Relaxed point defects in Mg4TiN4 (P-1)

Each is one defect in a periodic cell, named by the atoms that it adds and removes. Nearby atoms may have rearranged, and its site needn't be the most stable one. Unless it was free, the lattice is the bulk crystal's, which may come from another functional.

Mg in place of one Ti atom (Mg73N72Ti17, charge -2), relaxed in r2SCAN:
162
Lattice="7.846 -7.5911 7.7539 7.9732 -7.6313 -7.7567 8.3001 7.6407 7.7558" pbc="T T T"
N 8.392 -6.417 -5.429
N 11.376 -8.058 -4.076
Mg 11.015 -10.109 -3.899
N 11.023 -4.605 -3.863
Mg 9.309 -7.608 -3.814
Mg 7.608 -5.065 -3.847
N 5.513 -4.664 -3.68
N 11.939 -11.359 -2.362
N 8.435 -6.334 -2.362
Mg 12.148 -7.436 -2.258
Mg 3.295 -2.399 -2.289
Mg 8.736 -2.431 -2.275
Mg 10.124 -5.174 -2.187
Ti 13.528 -10.292 -2.101
N 12.93 -8.895 -0.936
N 4.014 -3.81 -0.935
N 9.411 -3.751 -0.887
N 14.883 -3.8 -0.936
N 14.557 -11.405 -0.849
N 11.137 -6.374 -0.756
N 2.202 -1.253 -0.844
N 7.621 -1.214 -0.832
N 13.053 -1.24 -0.845
Mg 11.007 -10.26 -0.672
Mg 9.271 -7.439 -0.653
Mg 7.653 -5.161 -0.742
Mg 12.924 -5.224 -0.664
Mg 14.662 -7.516 -0.577
Mg 11.143 -2.474 -0.592
Mg 5.781 -2.443 -0.569
Mg 15.485 -12.774 0.572
Mg 12.01 -7.697 0.573
Mg 10.25 -4.959 0.565
Mg 3.13 -2.624 0.575
Mg 8.55 -2.629 0.569
Mg 13.966 -2.623 0.568
Mg 13.714 -10.03 0.667
Mg 15.664 -4.951 0.669
Mg 1.355 0.121 0.666
Mg 6.777 0.13 0.67
Mg 12.2 0.116 0.665
N 10.149 -8.932 0.843
N 15.585 -8.902 0.833
N 6.679 -3.811 0.849
N 12.139 -3.809 0.844
N 8.327 -6.336 0.924
N 13.822 -6.319 0.947
N 4.873 -1.254 0.936
N 15.728 -1.252 0.922
N 10.323 -1.234 0.944
Ti 11.188 -10.006 2.092
Ti 16.621 -10.011 2.092
Ti 7.726 -4.925 2.075
Ti 13.16 -4.921 2.091
Ti 4.252 0.161 2.1
Ti 9.687 0.161 2.096
Ti 15.111 0.157 2.087
Mg 17.972 -12.81 2.252
N 18.196 -8.918 2.34
Mg 14.505 -7.753 2.288
Mg 9.079 -7.74 2.257
Mg 5.601 -2.667 2.291
Mg 11.028 -2.683 2.273
Mg 16.452 -2.656 2.286
N 5.857 1.208 2.348
N 12.773 -8.929 2.353
N 9.306 -3.859 2.366
N 14.739 -3.846 2.361
N 11.271 1.231 2.358
N 15.73 -10.542 3.668
N 6.854 -5.491 3.669
N 12.283 -5.482 3.679
N 17.701 -5.481 3.674
N 8.812 -0.406 3.678
N 14.22 -0.41 3.658
Mg 8.482 -2.485 3.846
Mg 5.018 2.629 3.83
Mg 13.692 -10.186 3.894
Mg 19.148 -10.193 3.865
Mg 11.946 -7.555 3.851
Mg 17.362 -7.562 3.853
Mg 10.228 -5.104 3.871
Mg 15.65 -5.098 3.891
Mg 13.896 -2.478 3.851
Mg 6.751 -0.028 3.903
Mg 12.181 -0.026 3.893
Mg 10.443 2.602 3.857
N 9.894 -7.181 4.063
N 15.316 -7.165 4.075
N 6.436 -2.107 4.075
N 11.842 -2.102 4.073
N 17.268 -2.085 4.073
N 8.393 2.971 4.075
N 12.857 -8.801 5.395
N 18.281 -8.777 5.38
N 9.396 -3.729 5.392
N 14.815 -3.733 5.389
N 5.942 1.347 5.394
N 11.35 1.354 5.394
Mg 7.674 -4.915 5.453
Mg 13.098 -4.91 5.466
Mg 18.523 -4.908 5.462
Mg 9.633 0.169 5.465
Mg 15.065 0.173 5.457
Mg 6.178 5.247 5.486
Ti 9.021 -7.737 5.649
Ti 14.443 -7.729 5.658
Ti 19.866 -7.73 5.653
Ti 10.977 -2.659 5.658
Ti 16.396 -2.657 5.654
Ti 7.514 2.418 5.661
Ti 12.943 2.418 5.662
N 8.395 -6.331 6.806
N 13.819 -6.32 6.818
N 19.25 -6.319 6.818
N 15.742 -1.28 6.814
N 10.357 -1.249 6.815
N 12.012 -3.757 6.915
N 17.435 -3.762 6.909
N 8.553 1.315 6.917
N 13.95 1.318 6.92
Mg 11.923 -7.707 7.084
Mg 17.347 -7.707 7.081
Mg 22.773 -7.696 7.076
Mg 8.452 -2.635 7.078
Mg 13.891 -2.622 7.084
Mg 10.421 2.447 7.084
Mg 10.149 -4.964 7.164
Mg 15.575 -4.956 7.179
Mg 21.001 -4.958 7.174
Mg 12.115 0.122 7.181
Mg 8.649 5.193 7.179
Mg 12.925 -5.137 8.334
Mg 18.359 -5.133 8.324
Mg 9.466 -0.07 8.331
Mg 14.91 -0.038 8.302
Mg 11.16 -2.397 8.427
Mg 16.59 -2.375 8.408
Mg 13.14 2.689 8.417
N 11.072 -6.352 8.556
N 16.504 -6.329 8.587
N 21.92 -6.336 8.58
N 13.028 -1.253 8.59
N 9.569 3.817 8.593
N 9.246 -3.775 8.657
N 14.685 -3.778 8.687
N 20.117 -3.773 8.685
N 11.217 1.308 8.689
Ti 14.082 -2.347 9.84
Ti 10.601 2.714 9.85
Mg 15.414 -5.188 10.04
Mg 20.846 -5.187 10.041
Mg 11.945 -0.108 10.039
N 15.666 -1.286 10.099
N 12.181 3.782 10.115
N 13.269 -2.864 11.442
N 18.615 -2.919 11.437
Mg 16.558 -2.54 11.643
Mg 14.815 0.076 11.596
Mg 13.108 2.54 11.649
N 12.763 0.474 11.827
N 15.739 -1.159 13.148
